Crystal record: SrPbTeO6 (P312)

This crystal was derived from SrSnTeO6 (P312; itself a constructed crystal) by replacing Sn by Pb.

r2SCAN: meta-GGA DFT (our DFT code), gave the structure
HSE06: hybrid DFT (our DFT code), at the r2SCAN geometry
PBEsol: plane-wave DFT (our DFT code), relaxed for itself

Computing times, on virtual CPUs of a shared AMD EPYC server
Method | k-points | One run
r2SCAN (our DFT code) | 6×6×5 | 49 s on 1 CPU
PBEsol (our DFT code) | 6×6×5 | 26 s on 1 CPU
mBJ (VASP) | 6×6×5 | not given
HLE17 (VASP) | 6×6×5 | not given
HSE06 (our DFT code) | 3×3×3 | 46 s on 1 CPU
B3LYP (our DFT code) | 3×3×3 | 48 s on 1 CPU
HSE06+BSE (VASP) | 6×6×5 | not given
One run is the wall time to compute the 9-atom cell from scratch, at fixed geometry with those k-points, plus any analysis of its bands, orbitals and charges, which differs between methods. The time of a method with +BSE in its name includes its semilocal bands and screening, but not the run whose gap it borrows.

Spin-orbit coupling is left out of the properties listed below, though the crystal holds Pb and Te. For the thermal conductivity, force constants were fitted to randomly displaced supercells, with k-meshes of their own, for the phonons' Boltzmann equation with three-phonon, four-phonon and isotope scattering. The crystal is perfect, ordered and at its 0 K volume, and conduction and scattering by electrons are left out. With r2SCAN or PBEsol, half of about 90 measured crystals came within a fifth and nine in ten within a factor of 2, not counting the softest and most anharmonic, for which no value is given. A learned potential lacks long-range dipole forces, and is typically 10 to 25% from DFT.

The crystal is trigonal (P312). Its primitive cell in POSCAR format:
SrPbTeO6
1.0
5.4603 0 0
-2.7301 4.7287 0
0 0 5.318
O Sr Pb Te
6 1 1 1
Direct
0.3875 0.0321 0.7096
0.9679 0.3554 0.7096
0.6446 0.6125 0.7096
0.9679 0.6125 0.2904
0.6446 0.0321 0.2904
0.3875 0.3554 0.2904
0 0 0
0.3333 0.6667 0.5
0.6667 0.3333 0.5

Property | r2SCAN | HSE06 | PBEsol
Band gap (eV) | 2.33 | 3.36 | 1.81
Formation energy (eV/atom) | −1.649 | n/a | −1.558
Volume per atom (Å³) | 15.26 | n/a | 15.21
Mean lattice thermal conductivity at 300 K (W/(m K)) | 5.23 | n/a | 4.53

In r2SCAN the gap is indirect; the valence edge is mainly O p. Excitons were added by the Bethe-Salpeter equation (HSE06+BSE, in VASP), on r2SCAN bands moved rigidly to the gap of HSE06. In tests, such excitons' binding energies lay 10 to 90% above those of published calculations. The ions are held still. In a polar crystal their screening weakens the real binding, at times severalfold if it is well under 1 eV. The equation's k-mesh and limited bands can put its refractive index 5% off, or 10% near the absorption edge. HSE06's gap is often 1 to 3 eV too narrow in a wide-gap crystal, and about 1 eV in a thin film, which puts the excitons too low by as much, and an index up to 15% too high. In HSE06+BSE, the lowest direct exciton's binding energy is 0.64 eV and the mean refractive index at 589 nm is 2.07. The binding energy counts from the smallest direct gap, and that exciton is dark or weak.

At 0 K, r2SCAN finds no imaginary vibration at the zone centre.